Relaxed structures from a DFT study of Mg on Pt's site at the intrinsic stacking fault on (111) in Pt (Fm-3m)

They can include metastable forms and reference structures, such as a clean host or a free molecule. Learned potentials proposed many of the starting structures, and made any amorphous part.

A guest at one site (MgPt131), relaxed in r2SCAN:
132
Lattice="8.3613 -4.8274 0 0 9.6548 0 0 0 25.1164" pbc="T T T"
Pt 5.576 -3.219 2.235
Pt 1.394 -0.802 2.247
Pt 4.18 -0.804 2.24
Pt 6.97 -0.805 2.235
Pt 0.002 1.608 2.247
Pt 2.785 1.608 2.247
Pt 5.573 1.608 2.235
Pt 1.394 4.022 2.24
Pt 4.179 4.022 2.235
Pt 6.968 4.023 2.24
Pt 0 6.439 2.235
Pt 2.787 6.439 2.235
Pt 6.971 -4.022 4.522
Pt 2.785 -1.607 4.522
Pt 5.568 -1.606 4.506
Pt 1.394 0.805 4.544
Pt 4.177 0.806 4.522
Pt 6.968 0.805 4.51
Pt 0.001 3.215 4.522
Pt 2.786 3.215 4.522
Pt 5.58 3.222 4.506
Pt 1.394 5.625 4.506
Pt 4.181 5.632 4.51
Pt 0.003 8.048 4.522
Pt 4.182 -2.413 6.786
Pt 6.963 -2.411 6.78
Pt 0.002 0.001 6.824
Pt 2.785 0.001 6.824
Pt 5.574 -0.001 6.786
Pt 1.394 2.412 6.824
Pt 4.186 2.417 6.78
Pt 6.967 2.414 6.786
Pt 0.001 4.828 6.786
Pt 2.786 4.828 6.786
Pt 5.574 4.827 6.786
Pt 1.394 7.235 6.78
Pt 1.394 -0.788 9.105
Pt 4.193 -0.812 9.064
Pt 6.984 -0.812 9.054
Pt 0.014 1.601 9.105
Pt 2.773 1.601 9.105
Pt 5.56 1.598 9.054
Pt 8.359 1.627 9.054
Pt 1.394 4.037 9.064
Pt 4.164 4.016 9.054
Pt 6.955 4.016 9.064
Pt 5.589 6.426 9.054
Pt 2.789 6.455 9.054
Pt 5.581 -1.613 11.348
Pt 6.968 0.805 11.341
Pt 5.567 3.214 11.348
Pt 1.394 5.64 11.348
Pt 4.181 5.632 11.341
Pt 6.987 -4.029 11.358
Pt 2.783 -1.59 11.358
Mg 1.394 0.805 11.403
Pt 4.162 0.798 11.358
Pt 0.015 3.205 11.358
Pt 2.772 3.205 11.358
Pt 0.004 8.065 11.358
Pt 8.348 -3.211 13.661
Pt 4.179 -0.804 13.678
Pt 6.969 -0.802 13.677
Pt 2.8 1.617 13.661
Pt 5.576 1.606 13.677
Pt 8.358 1.609 13.677
Pt 1.394 4.021 13.678
Pt 4.179 4.026 13.677
Pt 6.969 4.024 13.678
Pt 2.79 6.436 13.677
Pt 5.573 6.434 13.677
Pt 1.394 8.835 13.661
Pt 2.791 -1.605 15.981
Pt 5.579 -1.612 15.977
Pt 1.394 0.805 15.956
Pt 4.179 0.8 15.981
Pt 6.968 0.805 15.982
Pt 0.005 3.22 15.981
Pt 2.782 3.22 15.981
Pt 5.569 3.215 15.977
Pt 8.358 3.222 15.981
Pt 1.394 5.638 15.977
Pt 4.181 5.632 15.982
Pt 6.969 5.627 15.981
Pt 6.97 -2.415 18.247
Pt 0.001 0.001 18.245
Pt 2.786 0.001 18.245
Pt 1.394 2.412 18.245
Pt 4.179 2.412 18.247
Pt 1.394 7.244 18.247
Pt 4.184 -2.414 18.251
Pt 5.576 -0.003 18.251
Pt 6.965 2.413 18.251
Pt 0.001 4.83 18.251
Pt 2.786 4.83 18.251
Pt 5.572 4.825 18.251
Pt 5.576 -3.219 20.522
Pt 1.394 -0.804 20.521
Pt 4.181 -0.805 20.523
Pt 6.969 -0.806 20.522
Pt 0.001 1.609 20.521
Pt 2.786 1.609 20.521
Pt 5.572 1.608 20.522
Pt 1.394 4.023 20.523
Pt 4.179 4.022 20.522
Pt 6.967 4.023 20.523
Pt 0 6.438 20.522
Pt 2.787 6.438 20.522
Pt 6.969 -4.024 22.801
Pt 2.787 -1.608 22.801
Pt 5.575 -1.61 22.799
Pt 1.394 0.805 22.805
Pt 4.179 0.804 22.801
Pt 6.968 0.805 22.798
Pt 0.001 3.218 22.801
Pt 2.786 3.218 22.801
Pt 5.573 3.218 22.799
Pt 1.394 5.633 22.799
Pt 4.181 5.632 22.798
Pt 0 8.047 22.801
Pt 4.181 -2.414 25.075
Pt 6.969 -2.414 25.077
Pt 0 0 25.084
Pt 2.787 0 25.084
Pt 5.575 0 25.075
Pt 1.394 2.414 25.084
Pt 4.179 2.413 25.077
Pt 6.967 2.414 25.075
Pt 0 4.828 25.075
Pt 2.787 4.828 25.075
Pt 5.574 4.827 25.075
Pt 1.394 7.242 25.077

A guest at one site (MgPt131), relaxed in r2SCAN:
132
Lattice="8.3613 -4.8274 0 0 9.6548 0 0 0 25.1164" pbc="T T T"
Pt 5.574 -3.218 2.235
Pt 1.396 -0.803 2.243
Pt 4.178 -0.803 2.243
Pt 6.961 -0.801 2.229
Pt 0.003 1.611 2.243
Pt 5.571 1.611 2.243
Pt 1.394 4.02 2.243
Pt 4.18 4.02 2.243
Pt 6.974 4.026 2.229
Pt 0 6.437 2.235
Pt 2.787 6.429 2.229
Pt 2.787 1.609 2.263
Pt 6.967 -4.023 4.516
Pt 5.575 -1.609 4.516
Pt 8.353 -1.604 4.507
Pt 1.394 0.805 4.545
Pt 4.18 0.805 4.545
Pt 6.968 0.804 4.516
Pt 2.787 3.218 4.545
Pt 5.583 3.223 4.507
Pt 1.394 5.632 4.516
Pt 4.181 5.632 4.516
Pt 0 8.045 4.516
Pt 2.787 8.036 4.507
Pt 4.183 -2.392 6.791
Pt 6.985 -2.427 6.791
Pt 2.787 0.02 6.826
Pt 5.587 -0.007 6.796
Pt 1.411 2.404 6.826
Pt 4.163 2.404 6.826
Pt 6.95 2.401 6.791
Pt 0.02 4.819 6.791
Pt 2.787 4.842 6.796
Pt 5.554 4.819 6.791
Pt 8.348 4.82 6.796
Pt 1.391 7.263 6.791
Pt 5.574 -3.218 9.044
Pt 6.976 -0.809 9.049
Pt 6.96 4.018 9.049
Pt 0 6.437 9.044
Pt 2.787 6.446 9.049
Pt 1.402 -0.782 9.059
Pt 4.173 -0.782 9.059
Pt 0.023 1.605 9.059
Mg 2.787 1.609 9.108
Pt 5.551 1.605 9.059
Pt 1.409 4.005 9.059
Pt 4.165 4.005 9.059
Pt 6.97 -4.017 11.342
Pt 2.787 -1.609 11.35
Pt 5.568 -1.61 11.342
Pt 1.385 0.8 11.343
Pt 4.189 0.8 11.343
Pt 6.965 0.81 11.342
Pt 0 3.218 11.35
Pt 2.787 3.228 11.343
Pt 5.574 3.218 11.35
Pt 1.39 5.627 11.342
Pt 4.184 5.627 11.342
Pt 0.006 8.045 11.342
Pt 5.574 -3.218 13.677
Pt 8.359 -3.213 13.687
Pt 4.178 -0.81 13.687
Pt 6.962 -0.801 13.675
Pt 2.787 1.609 13.666
Pt 5.577 1.614 13.687
Pt 1.388 4.023 13.687
Pt 4.186 4.023 13.687
Pt 6.973 4.026 13.675
Pt 0 6.437 13.677
Pt 2.787 6.43 13.675
Pt 1.397 8.845 13.687
Pt 6.97 -4.021 15.98
Pt 5.571 -1.608 15.98
Pt 8.357 -1.607 15.986
Pt 1.397 0.806 15.98
Pt 4.178 0.806 15.98
Pt 6.965 0.806 15.98
Pt 2.787 3.215 15.98
Pt 5.579 3.221 15.986
Pt 1.393 5.629 15.98
Pt 4.181 5.629 15.98
Pt 0.003 8.047 15.98
Pt 2.787 8.04 15.986
Pt 4.181 -2.414 18.249
Pt 6.967 -2.414 18.249
Pt 6.968 2.414 18.249
Pt 0 4.828 18.249
Pt 5.575 4.828 18.249
Pt 1.394 7.241 18.249
Pt 0 0 18.25
Pt 2.787 0 18.25
Pt 5.574 0 18.25
Pt 1.394 2.414 18.25
Pt 4.18 2.414 18.25
Pt 2.787 4.827 18.25
Pt 5.574 -3.218 20.518
Pt 1.393 -0.803 20.524
Pt 4.181 -0.803 20.524
Pt 6.969 -0.805 20.521
Pt 0.001 1.608 20.524
Pt 2.787 1.609 20.527
Pt 5.573 1.608 20.524
Pt 1.395 4.023 20.524
Pt 4.179 4.023 20.524
Pt 6.966 4.022 20.521
Pt 0 6.437 20.518
Pt 2.787 6.438 20.521
Pt 2.787 -1.608 22.8
Pt 5.575 -1.609 22.798
Pt 1.393 0.804 22.808
Pt 4.181 0.804 22.808
Pt 6.968 0.804 22.798
Pt 0.001 3.218 22.8
Pt 2.787 3.219 22.808
Pt 5.573 3.218 22.8
Pt 8.36 3.218 22.798
Pt 1.394 5.633 22.798
Pt 4.18 5.633 22.798
Pt 6.967 5.631 22.798
Pt 4.181 -2.412 25.074
Pt 6.969 -2.415 25.074
Pt 0 0 25.08
Pt 2.787 0.001 25.085
Pt 5.574 0 25.08
Pt 1.395 2.413 25.085
Pt 4.179 2.413 25.085
Pt 6.967 2.412 25.074
Pt 0.002 4.827 25.074
Pt 2.787 4.828 25.08
Pt 5.572 4.827 25.074
Pt 1.393 7.243 25.074

A guest at one site (MgPt131), relaxed in r2SCAN:
132
Lattice="8.3613 -4.8274 0 0 9.6548 0 0 0 25.1164" pbc="T T T"
Pt 5.562 -3.211 2.229
Pt 4.18 -0.803 2.24
Pt 6.967 -0.806 2.24
Pt 2.8 1.616 2.229
Pt 5.576 1.609 2.24
Pt 1.395 4.021 2.24
Pt 4.181 4.024 2.24
Pt 0 6.422 2.229
Pt 2.785 6.436 2.24
Pt 1.393 -0.804 2.261
Pt 0 1.609 2.261
Pt 6.968 4.023 2.261
Pt 6.98 -4.03 4.541
Pt 2.797 -1.615 4.523
Pt 5.59 -1.615 4.523
Pt 1.381 0.797 4.541
Pt 4.167 0.794 4.523
Pt 6.965 0.821 4.523
Pt 0 3.23 4.523
Pt 2.771 3.212 4.523
Pt 5.564 3.212 4.523
Pt 1.396 5.649 4.523
Pt 4.194 5.621 4.523
Pt 0 8.06 4.541
Pt 4.18 -2.413 6.79
Pt 6.98 -2.436 6.789
Mg 0 0 6.788
Pt 2.762 0 6.789
Pt 5.574 0 6.79
Pt 1.381 2.392 6.789
Pt 4.181 2.414 6.79
Pt 6.981 2.435 6.789
Pt 0 4.827 6.79
Pt 2.787 4.827 6.79
Pt 5.599 4.828 6.789
Pt 1.38 7.263 6.789
Pt 5.564 -3.212 9.049
Pt 1.379 -0.796 9.03
Pt 0 1.593 9.03
Pt 2.798 1.615 9.049
Pt 6.982 4.031 9.03
Pt 0 6.424 9.049
Pt 4.166 -0.793 9.05
Pt 6.965 -0.822 9.05
Pt 5.591 1.616 9.05
Pt 1.396 4.005 9.05
Pt 4.195 4.034 9.05
Pt 2.77 6.443 9.05
Pt 6.971 -4.025 11.33
Pt 1.39 0.803 11.33
Pt 0 8.05 11.33
Pt 2.815 -1.625 11.365
Pt 5.588 -1.611 11.355
Pt 4.172 0.793 11.355
Pt 6.962 0.817 11.355
Pt 2.773 3.217 11.355
Pt 5.547 3.202 11.365
Pt 0 3.25 11.365
Pt 1.399 5.645 11.355
Pt 4.189 5.621 11.355
Pt 5.576 -3.219 13.681
Pt 1.392 -0.804 13.671
Pt 4.181 -0.805 13.691
Pt 6.968 -0.804 13.691
Pt 0 1.607 13.671
Pt 2.786 1.608 13.681
Pt 5.574 1.609 13.691
Pt 1.394 4.023 13.691
Pt 4.18 4.023 13.691
Pt 6.969 4.024 13.671
Pt 0 6.438 13.681
Pt 2.788 6.436 13.691
Pt 6.968 -4.023 15.979
Pt 2.782 -1.606 15.984
Pt 5.572 -1.609 15.986
Pt 1.393 0.804 15.979
Pt 4.182 0.807 15.986
Pt 6.969 0.803 15.986
Pt 0 3.213 15.984
Pt 2.789 3.218 15.986
Pt 5.579 3.221 15.984
Pt 1.392 5.63 15.986
Pt 4.18 5.634 15.986
Pt 0 8.046 15.979
Pt 0 0 18.249
Pt 4.18 -2.413 18.25
Pt 6.968 -2.415 18.251
Pt 2.786 0 18.251
Pt 5.574 0 18.251
Pt 1.393 2.412 18.251
Pt 4.181 2.414 18.25
Pt 6.969 2.415 18.251
Pt 0 4.827 18.25
Pt 2.787 4.827 18.251
Pt 5.576 4.827 18.251
Pt 1.393 7.242 18.251
Pt 5.574 -3.218 20.523
Pt 1.393 -0.804 20.528
Pt 4.181 -0.805 20.522
Pt 6.968 -0.804 20.522
Pt 0 1.609 20.528
Pt 2.787 1.609 20.523
Pt 5.574 1.609 20.522
Pt 1.393 4.023 20.522
Pt 4.181 4.022 20.522
Pt 6.968 4.023 20.528
Pt 0 6.437 20.523
Pt 2.788 6.437 20.522
Pt 6.969 -4.023 22.806
Pt 2.787 -1.609 22.803
Pt 5.575 -1.609 22.799
Pt 1.393 0.804 22.806
Pt 4.18 0.803 22.799
Pt 6.967 0.806 22.799
Pt 0 3.218 22.803
Pt 2.786 3.218 22.799
Pt 5.574 3.218 22.803
Pt 1.394 5.633 22.799
Pt 4.181 5.631 22.799
Pt 0 8.047 22.806
Pt 4.174 -2.41 25.07
Pt 6.968 -2.417 25.082
Pt 0 0 25.096
Pt 2.784 0.002 25.082
Pt 5.574 0 25.077
Pt 1.394 2.41 25.082
Pt 4.187 2.418 25.07
Pt 6.971 2.415 25.082
Pt 0 4.82 25.07
Pt 2.787 4.827 25.077
Pt 5.577 4.829 25.082
Pt 1.391 7.243 25.082

A guest at one site (MgPt131), relaxed in r2SCAN:
132
Lattice="8.3613 -4.8274 0 0 9.6548 0 0 0 25.1164" pbc="T T T"
Pt 5.574 -3.218 2.239
Pt 1.406 -0.784 2.238
Pt 4.169 -0.784 2.238
Pt 6.968 -0.804 2.238
Pt 0.024 1.609 2.238
Mg 2.787 1.609 2.238
Pt 5.55 1.609 2.238
Pt 1.405 4.002 2.238
Pt 4.169 4.002 2.238
Pt 6.968 4.023 2.238
Pt 0 6.437 2.239
Pt 2.787 6.436 2.238
Pt 6.981 -4.012 4.51
Pt 5.558 -1.603 4.51
Pt 8.35 -1.603 4.509
Pt 1.406 0.812 4.49
Pt 4.168 0.812 4.49
Pt 6.954 0.816 4.51
Pt 2.787 3.204 4.49
Pt 5.585 3.225 4.509
Pt 1.391 5.615 4.51
Pt 4.183 5.615 4.51
Pt 2.787 8.033 4.509
Pt 0.016 8.052 4.51
Pt 4.181 -2.413 6.787
Pt 6.968 -2.415 6.787
Pt 2.787 0.001 6.766
Pt 5.585 -0.006 6.798
Pt 1.395 2.413 6.766
Pt 4.18 2.413 6.766
Pt 6.967 2.413 6.787
Pt 0.001 4.828 6.787
Pt 2.787 4.84 6.798
Pt 5.573 4.828 6.787
Pt 8.351 4.821 6.798
Pt 1.393 7.242 6.787
Pt 2.787 1.609 9.04
Pt 5.574 -3.218 9.056
Pt 1.393 -0.801 9.052
Pt 4.181 -0.801 9.052
Pt 6.975 -0.809 9.063
Pt 0.003 1.607 9.052
Pt 5.571 1.607 9.052
Pt 1.397 4.021 9.052
Pt 4.177 4.021 9.052
Pt 6.96 4.018 9.063
Pt 0 6.437 9.056
Pt 2.787 6.445 9.063
Pt 6.967 -4.023 11.356
Pt 2.787 -1.609 11.354
Pt 5.575 -1.609 11.356
Pt 1.394 0.805 11.352
Pt 4.181 0.805 11.352
Pt 6.968 0.804 11.356
Pt 0 3.218 11.354
Pt 2.787 3.218 11.352
Pt 5.574 3.218 11.354
Pt 1.394 5.632 11.356
Pt 4.181 5.632 11.356
Pt 0 8.045 11.356
Pt 5.574 -3.218 13.686
Pt 1.395 -0.804 13.685
Pt 4.18 -0.804 13.685
Pt 6.967 -0.804 13.685
Pt 0.001 1.61 13.685
Pt 2.787 1.609 13.685
Pt 5.573 1.61 13.685
Pt 1.394 4.022 13.685
Pt 4.181 4.022 13.685
Pt 6.969 4.023 13.685
Pt 0 6.437 13.686
Pt 2.787 6.435 13.685
Pt 6.969 -4.022 15.983
Pt 2.787 -1.61 15.984
Pt 5.573 -1.608 15.983
Pt 1.394 0.805 15.989
Pt 4.18 0.805 15.989
Pt 6.967 0.805 15.983
Pt -0.001 3.219 15.984
Pt 2.787 3.217 15.989
Pt 5.575 3.219 15.984
Pt 1.394 5.631 15.983
Pt 4.181 5.631 15.983
Pt 0.001 8.046 15.983
Pt 4.181 -2.413 18.249
Pt 6.968 -2.415 18.249
Pt 6.967 2.413 18.249
Pt 0.001 4.827 18.249
Pt 5.573 4.827 18.249
Pt 1.393 7.242 18.249
Pt 0 0 18.253
Pt 2.787 0.001 18.256
Pt 5.574 0 18.253
Pt 1.394 2.413 18.256
Pt 4.18 2.413 18.256
Pt 2.787 4.828 18.253
Pt 5.574 -3.218 20.523
Pt 1.396 -0.803 20.527
Pt 4.178 -0.803 20.527
Pt 6.961 -0.801 20.516
Pt 0.003 1.611 20.527
Pt 2.787 1.609 20.542
Pt 5.571 1.611 20.527
Pt 1.394 4.02 20.527
Pt 4.181 4.02 20.527
Pt 6.974 4.027 20.516
Pt 0 6.437 20.523
Pt 2.787 6.429 20.516
Pt 6.968 -4.022 22.803
Pt 5.573 -1.609 22.803
Pt 8.351 -1.603 22.791
Pt 1.394 0.805 22.824
Pt 4.18 0.805 22.824
Pt 6.967 0.806 22.803
Pt 2.787 3.218 22.824
Pt 5.585 3.224 22.791
Pt 1.393 5.631 22.803
Pt 4.181 5.631 22.803
Pt 0.001 8.045 22.803
Pt 2.787 8.033 22.791
Pt 4.183 -2.397 25.084
Pt 6.981 -2.425 25.084
Pt 2.787 0.014 25.104
Pt 5.585 -0.006 25.085
Pt 1.406 2.407 25.104
Pt 4.169 2.407 25.104
Pt 6.954 2.403 25.084
Pt 0.016 4.821 25.084
Pt 2.787 4.839 25.085
Pt 5.558 4.821 25.084
Pt 8.351 4.821 25.085
Pt 1.391 7.258 25.084

A guest at one site (MgPt131), relaxed in r2SCAN:
132
Lattice="8.3613 -4.8274 0 0 9.6548 0 0 0 25.1164" pbc="T T T"
Pt 5.564 -3.213 2.232
Pt 1.381 -0.798 2.213
Pt 4.167 -0.794 2.233
Pt 6.965 -0.821 2.233
Pt 0 1.595 2.213
Pt 2.797 1.615 2.232
Pt 5.59 1.615 2.233
Pt 1.396 4.006 2.233
Pt 4.194 4.033 2.233
Pt 6.98 4.03 2.213
Pt 0 6.425 2.232
Pt 2.771 6.443 2.233
Pt 6.968 -4.023 4.494
Pt 2.798 -1.615 4.526
Pt 5.575 -1.609 4.515
Pt 1.393 0.804 4.494
Pt 4.18 0.804 4.515
Pt 6.967 0.805 4.515
Pt 0 3.23 4.526
Pt 2.786 3.218 4.515
Pt 5.564 3.212 4.526
Pt 1.394 5.633 4.515
Pt 4.181 5.631 4.515
Pt 0 8.046 4.494
Pt 4.188 -2.418 6.796
Pt 6.971 -2.415 6.785
Pt 0 0 6.771
Pt 2.784 -0.002 6.785
Pt 5.574 0 6.789
Pt 1.39 2.412 6.785
Pt 4.173 2.409 6.796
Pt 6.967 2.417 6.785
Pt 0 4.836 6.796
Pt 2.787 4.827 6.789
Pt 5.577 4.825 6.785
Pt 1.394 7.244 6.785
Pt 5.576 -3.219 9.054
Pt 1.393 -0.804 9.052
Pt 4.18 -0.804 9.057
Pt 6.968 -0.805 9.057
Pt 0 1.608 9.052
Pt 2.786 1.608 9.054
Pt 5.575 1.609 9.057
Pt 1.394 4.022 9.057
Pt 4.181 4.023 9.057
Pt 6.968 4.023 9.052
Pt 0 6.438 9.054
Pt 2.786 6.437 9.057
Pt 6.968 -4.023 11.352
Pt 2.788 -1.61 11.357
Pt 5.575 -1.609 11.355
Pt 1.393 0.804 11.352
Pt 4.18 0.804 11.355
Pt 6.967 0.806 11.355
Pt 0 3.22 11.357
Pt 2.786 3.218 11.355
Pt 5.573 3.218 11.357
Pt 1.394 5.633 11.355
Pt 4.181 5.631 11.355
Pt 0 8.046 11.352
Pt 5.573 -3.218 13.683
Pt 1.393 -0.804 13.688
Pt 4.18 -0.804 13.685
Pt 6.967 -0.806 13.685
Pt 0 1.608 13.688
Pt 2.788 1.61 13.683
Pt 5.575 1.609 13.685
Pt 1.394 4.022 13.685
Pt 4.181 4.024 13.685
Pt 6.968 4.023 13.688
Pt 0 6.435 13.683
Pt 2.786 6.437 13.685
Pt 6.968 -4.023 15.988
Pt 2.786 -1.608 15.986
Pt 5.575 -1.609 15.983
Pt 1.393 0.804 15.988
Pt 4.18 0.804 15.983
Pt 6.968 0.805 15.983
Pt 0 3.217 15.986
Pt 2.786 3.218 15.983
Pt 5.576 3.219 15.986
Pt 1.394 5.633 15.983
Pt 4.181 5.631 15.983
Pt 0 8.047 15.988
Pt 4.173 -2.409 18.243
Pt 4.188 2.418 18.243
Pt 0 4.819 18.243
Pt 6.967 -2.417 18.255
Pt 0 0 18.268
Pt 2.784 0.002 18.255
Pt 5.574 0 18.25
Pt 1.394 2.41 18.255
Pt 6.971 2.415 18.255
Pt 2.787 4.827 18.25
Pt 5.577 4.829 18.255
Pt 1.39 7.242 18.255
Pt 5.564 -3.212 20.514
Pt 1.393 -0.804 20.546
Pt 4.18 -0.804 20.525
Pt 6.967 -0.805 20.525
Pt 0 1.609 20.546
Pt 2.798 1.615 20.514
Pt 5.575 1.609 20.525
Pt 1.394 4.022 20.525
Pt 4.181 4.024 20.525
Pt 6.968 4.023 20.546
Pt 0 6.424 20.514
Pt 2.786 6.436 20.525
Pt 6.98 -4.03 22.827
Pt 2.797 -1.615 22.808
Pt 5.59 -1.615 22.807
Pt 1.381 0.798 22.827
Pt 4.167 0.794 22.807
Pt 6.965 0.821 22.807
Pt 0 3.23 22.808
Pt 2.771 3.212 22.807
Pt 5.564 3.213 22.808
Pt 1.396 5.649 22.807
Pt 4.194 5.621 22.807
Pt 0 8.06 22.827
Pt 4.181 -2.414 25.078
Pt 6.98 -2.435 25.078
Mg 0 0 25.078
Pt 2.763 0 25.078
Pt 5.574 0 25.078
Pt 1.382 2.393 25.078
Pt 4.181 2.414 25.078
Pt 6.98 2.435 25.078
Pt 0 4.827 25.078
Pt 2.787 4.827 25.078
Pt 5.598 4.827 25.078
Pt 1.382 7.262 25.078
